Relaxed structures from a DFT study of gaseous ReH2; name: rhenium dihydride

They can include metastable forms and fragments. An ion may have rearranged or come apart. Learned potentials proposed many of the starting structures.

The neutral form of ReH2 (2 H and 1 Re atoms, sextet), relaxed in ωB97X-D3(BJ):
3
pbc="F F F"
Re -0.016 0.212 -0.183
H -0.781 0.847 1.268
H 0.797 -1.06 -1.085

The cation of ReH2 (2 H and 1 Re atoms, charge +1, quintet), relaxed in ωB97X-D3(BJ):
3
pbc="F F F"
Re -0.025 0.566 -0.481
H -0.538 0.389 1.06
H 0.563 -0.955 -0.579

The anion of ReH2 (2 H and 1 Re atoms, charge -1, quintet), relaxed in ωB97X-D3(BJ):
3
pbc="F F F"
Re 0 0 0
H -0.833 1.061 1.182
H 0.833 -1.061 -1.182
